Relaxed crystal structures

AuAlSeS (R3m), relaxed in r2SCAN:
{"group": "R3m", "cell": {"a": 3.648, "c": 21.977}, "sites": [["Au", "3a", 0, 0, 0], ["Al", "3a", 0, 0, 0.4941], ["S", "3a", 0, 0, 0.1046], ["Se", "3a", 0, 0, 0.8902]]}

LiAgAl2Te4 (I-4), relaxed in r2SCAN:
{"group": "I-4", "cell": {"a": 6.378, "c": 11.953}, "sites": [["Ag", "2a", 0, 0, 0], ["Li", "2c", 0, 0.5, 0.25], ["Al", "2b", 0, 0, 0.5], ["Al", "2d", 0, 0.5, 0.75], ["Te", "8g", 0.2703, 0.2532, 0.1269]]}

Li3AuAl4Te8 (P-4), relaxed in r2SCAN:
{"group": "P-4", "cell": {"a": 6.34, "c": 11.94}, "sites": [["Au", "1a", 0, 0, 0], ["Li", "1d", 0.5, 0.5, 0.5], ["Li", "2g", 0, 0.5, 0.2517], ["Al", "1b", 0, 0, 0.5], ["Al", "1c", 0.5, 0.5, 0], ["Al", "2g", 0, 0.5, 0.7503], ["Te", "4h", 0.2658, 0.2516, 0.1261], ["Te", "4h", 0.7681, 0.7496, 0.6249]]}

LiAgAl2Te4 (Pc), relaxed in r2SCAN:
{"group": "Pn", "cell": {"a": 8.967, "b": 7.508, "c": 7.244, "beta": 90.03}, "sites": [["Al", "2a", 0.125, 0.823, 0], ["Al", "2a", 0.8729, 0.6761, 0.5007], ["Ag", "2a", 0.6214, 0.8406, 0.0046], ["Li", "2a", 0.3759, 0.6616, 0.501], ["Te", "2a", 0.118, 0.8116, 0.3642], ["Te", "2a", 0.8817, 0.6798, 0.8649], ["Te", "2a", 0.631, 0.8428, 0.3903], ["Te", "2a", 0.3647, 0.6562, 0.8824]]}
